Relaxed structures: P42/mnm TiO2(110) on I41/a SrAu2O4(112)

3 cells of TiO2(110) on 1 of SrAu2O4(112), with [1-10] along [11-1]; the film is strained by +3.5% and −1.6% in the plane and +0.7% along its normal. The learned potential PET-MAD placed the film on the substrate, for up to three pairs of terminations. DFT then relaxed up to 6 Å on each side of the interface, with the rest of the substrate held and the rest of the film rigid, and the same atoms of each slab alone.

The interface (24 Au, 120 O, 12 Sr and 36 Ti atoms), relaxed in r2SCAN+rVV10:
192
Lattice="6.7145 0 0 0 8.7336 0 0 0 53.76" pbc="T T F"
O 3.777 4.119 7.242
Au 2.612 5.666 7.551
O 4.522 0.526 7.864
O 6.043 6.73 8.089
Sr 2.648 2.082 8.665
Sr 5.796 4.288 8.73
Au 1.005 7.515 8.776
Au 4.366 7.584 8.786
O 1.689 4.522 8.868
O 0.126 1.968 9.026
O 2.679 8.35 9.535
O 4.193 5.892 9.97
Au 5.749 1.173 10.446
O 4.532 2.78 10.353
Au 2.314 5.421 10.557
O 0.119 8.263 10.566
O 0.448 4.975 11.105
O 2.073 2.492 11.378
O 4.679 0.346 11.991
Sr 2.096 0.029 12.064
Au 0.389 3.276 12.143
Au 3.75 3.277 12.123
Sr 5.44 6.606 12.072
O 2.838 6.275 12.278
O 5.427 4.071 12.897
O 0.318 1.599 13.239
O 0.702 7.134 13.688
Au 5.168 1.092 13.788
Au 1.81 5.459 13.788
O 2.918 3.783 13.887
O 3.303 0.584 14.336
O 4.908 6.846 14.679
O 0.793 4.662 15.327
Sr 1.552 2.183 15.446
Sr 4.909 4.367 15.446
Au 3.23 7.642 15.446
Au 6.588 7.642 15.446
O 5.667 1.888 15.566
O 1.553 8.438 16.214
O 3.158 5.966 16.556
O 3.542 2.767 17.005
Au 4.65 1.092 17.105
Au 1.293 5.459 17.105
O 5.758 8.15 17.204
O 6.143 4.951 17.653
O 1.033 2.479 17.996
O 3.633 0.295 18.644
Sr 1.034 0 18.763
Au 2.713 3.275 18.763
Au 6.07 3.275 18.763
Sr 4.392 6.55 18.763
O 1.793 6.255 18.883
O 4.393 4.071 19.531
O 5.998 1.599 19.873
O 6.382 7.134 20.322
Au 4.133 1.092 20.422
Au 0.776 5.459 20.422
O 1.884 3.783 20.522
O 2.268 0.584 20.971
O 3.873 6.846 21.313
O 6.438 4.607 21.892
Sr 3.906 4.356 22.034
Sr 0.522 2.186 22.117
Au 2.19 7.637 22.052
Au 5.553 7.644 22.07
O 4.611 1.89 22.219
O 0.517 8.429 22.842
O 2.112 5.9 23.041
Au 0.283 5.405 23.675
Au 3.616 1.099 23.762
O 2.535 2.816 23.753
O 4.714 8.161 23.819
O 5.182 4.854 24.307
O 0.145 2.442 24.813
Sr 3.25 6.422 25.204
O 2.632 0.259 25.305
O 0.796 6.193 25.367
Au 1.8 3.339 25.537
Au 5.178 3.257 25.488
Sr 6.682 8.49 25.497
O 3.532 4.088 26.236
O 4.997 1.509 26.535
Au 3.095 1.239 26.939
O 4.829 7.091 26.914
O 1.219 3.775 27.566
O 1.231 0.912 27.681
O 1.39 6.839 27.733
Ti 4.748 6.787 28.558
O 3.389 2.317 28.702
Ti 1.229 5.31 28.681
O 5.918 5.2 28.757
O 3.349 5.318 28.798
Ti 1.076 2.414 28.96
O 5.937 2.444 28.989
Ti 1.492 8.163 29.035
O 3.408 8.239 29.018
O 6.019 8.282 28.963
Ti 4.51 3.926 29.056
Ti 4.815 0.894 29.152
O 1.319 0.991 30.243
O 1.333 3.868 30.154
O 1.255 6.708 30.218
O 4.559 3.856 30.891
O 4.662 0.975 30.96
O 4.676 6.758 30.961
Ti 1.191 3.85 32.137
Ti 1.473 0.944 32.199
O 2.604 2.416 32.22
O 6.674 2.429 32.189
O 2.589 5.323 32.2
O 6.71 5.297 32.189
Ti 4.463 5.367 32.162
Ti 1.244 6.75 32.163
O 2.59 8.213 32.179
Ti 4.813 8.16 32.18
O 6.699 8.23 32.198
Ti 4.712 2.41 32.326
O 4.641 0.954 33.464
O 4.641 3.865 33.464
O 4.641 6.776 33.464
O 1.286 0.954 34.187
O 1.286 3.865 34.187
O 1.286 6.777 34.187
Ti 4.644 0.955 35.459
Ti 1.288 2.409 35.459
O 3.339 2.405 35.459
O 5.947 2.415 35.456
Ti 4.644 3.866 35.459
Ti 1.288 5.321 35.459
O 3.339 5.316 35.459
O 5.947 5.326 35.456
Ti 4.644 6.777 35.459
Ti 1.288 8.232 35.459
O 3.339 8.227 35.459
O 5.947 8.237 35.456
O 1.284 0.954 36.729
O 1.284 3.865 36.729
O 1.284 6.776 36.729
O 4.644 0.954 37.453
O 4.644 3.865 37.453
O 4.644 6.777 37.453
Ti 1.286 0.955 38.724
O 2.59 2.415 38.721
Ti 4.645 2.409 38.724
O 6.697 2.405 38.725
Ti 1.286 3.866 38.724
O 2.59 5.326 38.721
Ti 4.645 5.321 38.724
O 6.697 5.316 38.725
Ti 1.286 6.777 38.724
O 2.59 8.237 38.721
Ti 4.645 8.232 38.724
O 6.697 8.227 38.725
O 4.641 0.954 39.995
O 4.641 3.865 39.995
O 4.641 6.776 39.995
O 1.286 0.954 40.718
O 1.286 3.865 40.718
O 1.286 6.777 40.718
Ti 1.495 2.411 41.899
Ti 1.495 5.322 41.899
Ti 1.495 8.233 41.899
O 3.315 2.408 41.971
O 5.966 2.409 41.994
O 3.315 5.319 41.971
O 5.966 5.32 41.994
O 3.315 8.23 41.971
O 5.966 8.232 41.994
Ti 4.775 0.958 42.086
Ti 4.775 3.869 42.086
Ti 4.775 6.78 42.086
O 1.3 0.953 43.244
O 1.3 3.864 43.244
O 1.3 6.775 43.244
O 4.623 0.953 43.948
O 4.623 3.864 43.948
O 4.623 6.775 43.948
Ti 1.266 0.954 45.057
Ti 1.266 3.865 45.057
Ti 1.266 6.776 45.057
O 0.021 2.404 45.357
O 2.525 2.405 45.377
Ti 4.61 2.404 45.406
O 0.021 5.315 45.357
O 2.525 5.316 45.377
Ti 4.61 5.315 45.406
O 0.021 8.226 45.357
O 2.525 8.227 45.377
Ti 4.61 8.227 45.406
O 4.635 0.95 46.487
O 4.635 3.861 46.487
O 4.635 6.772 46.487

The strained slab of P42/mnm TiO2(110) alone (72 O and 36 Ti atoms), relaxed in r2SCAN+rVV10:
108
Lattice="6.7145 0 0 0 8.7336 0 0 0 32" pbc="T T F"
O 1.275 0.931 6.608
O 1.275 3.842 6.608
O 1.275 6.753 6.608
Ti 1.239 2.386 7.689
O 3.382 2.387 7.722
O 5.881 2.387 7.707
Ti 1.239 5.297 7.689
O 3.382 5.298 7.722
O 5.881 5.298 7.707
Ti 1.239 8.208 7.689
O 3.382 8.209 7.722
O 5.881 8.209 7.707
Ti 4.615 0.933 8.018
Ti 4.615 3.844 8.018
Ti 4.615 6.755 8.018
O 1.27 0.933 9.147
O 1.27 3.844 9.147
O 1.27 6.755 9.147
O 4.649 0.933 9.839
O 4.649 3.844 9.839
O 4.649 6.755 9.839
Ti 1.411 0.936 11.009
Ti 1.411 3.847 11.009
Ti 1.411 6.758 11.009
O 2.6 2.389 11.101
O 6.667 2.388 11.124
O 2.6 5.3 11.101
O 6.667 5.299 11.124
O 2.6 8.212 11.101
O 6.667 8.21 11.124
Ti 4.843 2.389 11.185
Ti 4.843 5.3 11.185
Ti 4.843 8.211 11.185
O 4.641 0.933 12.373
O 4.641 3.844 12.373
O 4.641 6.756 12.373
O 1.286 0.933 13.096
O 1.286 3.845 13.096
O 1.286 6.756 13.096
Ti 4.643 0.934 14.367
Ti 1.287 2.389 14.368
O 3.339 2.384 14.368
O 5.946 2.394 14.365
Ti 4.643 3.845 14.367
Ti 1.287 5.3 14.368
O 3.339 5.295 14.368
O 5.946 5.305 14.365
Ti 4.643 6.756 14.367
Ti 1.287 8.211 14.368
O 3.339 8.206 14.368
O 5.946 8.216 14.365
O 1.283 0.933 15.638
O 1.283 3.844 15.638
O 1.283 6.756 15.638
O 4.643 0.933 16.361
O 4.643 3.845 16.361
O 4.643 6.756 16.361
Ti 1.286 0.934 17.633
O 2.589 2.394 17.63
Ti 4.644 2.389 17.633
O 6.696 2.384 17.634
Ti 1.286 3.845 17.633
O 2.589 5.305 17.63
Ti 4.644 5.3 17.633
O 6.696 5.295 17.634
Ti 1.286 6.756 17.633
O 2.589 8.216 17.63
Ti 4.644 8.211 17.633
O 6.696 8.206 17.634
O 4.641 0.933 18.903
O 4.641 3.844 18.903
O 4.641 6.756 18.903
O 1.286 0.933 19.627
O 1.286 3.845 19.627
O 1.286 6.756 19.627
Ti 1.494 2.39 20.808
Ti 1.494 5.301 20.808
Ti 1.494 8.212 20.808
O 3.314 2.387 20.88
O 5.965 2.388 20.903
O 3.314 5.298 20.88
O 5.965 5.3 20.903
O 3.314 8.209 20.88
O 5.965 8.211 20.903
Ti 4.774 0.937 20.995
Ti 4.774 3.848 20.995
Ti 4.774 6.759 20.995
O 1.299 0.932 22.153
O 1.299 3.843 22.153
O 1.299 6.754 22.153
O 4.623 0.932 22.857
O 4.623 3.843 22.857
O 4.623 6.755 22.857
Ti 1.266 0.933 23.966
Ti 1.266 3.844 23.966
Ti 1.266 6.755 23.966
O 0.021 2.383 24.266
O 2.524 2.384 24.286
Ti 4.61 2.384 24.315
O 0.021 5.294 24.266
O 2.524 5.295 24.286
Ti 4.61 5.295 24.315
O 0.021 8.205 24.266
O 2.524 8.207 24.286
Ti 4.61 8.206 24.315
O 4.634 0.929 25.396
O 4.634 3.84 25.396
O 4.634 6.752 25.396
